Relaxed structures: Fm-3m LiF(100) on P4/nmm BiOI(001)

2 cells of LiF(100) on 1 of BiOI(001), with [010] along [100]; the film is strained by +0.7% and +0.7% in the plane and −0.2% along its normal. The learned potential PET-MAD placed the film on the substrate, for up to three pairs of terminations. DFT then relaxed up to 6 Å on each side of the interface, with the rest of the substrate held and the rest of the film rigid, and the same atoms of each slab alone.

The interface (4 Bi, 18 F, 4 I, 18 Li and 4 O atoms), relaxed in r2SCAN+rVV10:
48
Lattice="3.9947 0 0 0 3.9947 0 0 0 48" pbc="T T F"
I 1.996 0.003 6.825
Bi 3.992 1.995 8.683
O 0 0 9.9
O 1.997 1.996 9.9
Bi 1.997 0 11.12
I 0 1.997 12.963
I 1.997 0 16.065
Bi 0 1.997 17.908
O 2 1.996 19.128
O 0.003 3.994 19.126
Bi 2 0.004 20.342
I 0.007 1.992 22.182
Li 0.051 1.938 25.342
F 2.052 1.939 25.288
F 0.053 3.935 25.288
Li 2.051 3.928 25.344
F 0.053 1.937 27.282
Li 2.053 1.933 27.267
Li 0.057 3.932 27.272
F 2.051 3.935 27.281
Li 0.05 1.936 29.26
F 2.051 1.936 29.264
F 0.055 3.934 29.264
Li 2.044 3.931 29.258
F 0.052 1.936 31.241
Li 2.05 1.936 31.241
Li 0.052 3.933 31.241
F 2.05 3.933 31.241
Li 0.052 1.936 33.22
F 2.05 1.936 33.22
F 0.052 3.933 33.22
Li 2.05 3.933 33.22
F 0.052 1.936 35.198
Li 2.05 1.936 35.198
Li 0.052 3.933 35.198
F 2.05 3.933 35.198
Li 0.052 1.936 37.177
F 2.05 1.936 37.177
F 0.052 3.933 37.177
Li 2.05 3.933 37.177
F 0.054 1.935 39.157
Li 2.055 1.937 39.168
Li 0.058 3.934 39.168
F 2.051 3.933 39.157
Li 0.055 1.934 41.094
Li 2.053 3.931 41.094
F 2.053 1.936 41.175
F 0.055 3.933 41.175

The strained slab of Fm-3m LiF(100) alone (18 F and 18 Li atoms), relaxed in r2SCAN+rVV10:
36
Lattice="3.9947 0 0 0 3.9947 0 0 0 30.24" pbc="T T F"
Li 0.056 1.933 7.238
F 2.052 1.934 7.179
F 0.055 3.931 7.178
Li 2.051 3.929 7.238
F 0.054 1.934 9.184
Li 2.052 1.932 9.169
Li 0.053 3.929 9.171
F 2.052 3.932 9.184
Li 0.052 1.936 11.163
F 2.051 1.935 11.16
F 0.053 3.932 11.16
Li 2.049 3.931 11.163
F 0.052 1.936 13.144
Li 2.05 1.936 13.144
Li 0.052 3.933 13.144
F 2.05 3.933 13.144
Li 0.052 1.936 15.122
F 2.05 1.936 15.122
F 0.052 3.933 15.122
Li 2.05 3.933 15.122
F 0.052 1.936 17.1
Li 2.05 1.936 17.1
Li 0.052 3.933 17.1
F 2.05 3.933 17.1
Li 0.052 1.936 19.079
F 2.05 1.936 19.079
F 0.052 3.933 19.079
Li 2.05 3.933 19.079
F 0.054 1.935 21.059
Li 2.055 1.937 21.07
Li 0.058 3.934 21.07
F 2.051 3.933 21.059
Li 0.055 1.934 22.996
Li 2.053 3.931 22.996
F 2.053 1.936 23.077
F 0.055 3.933 23.077
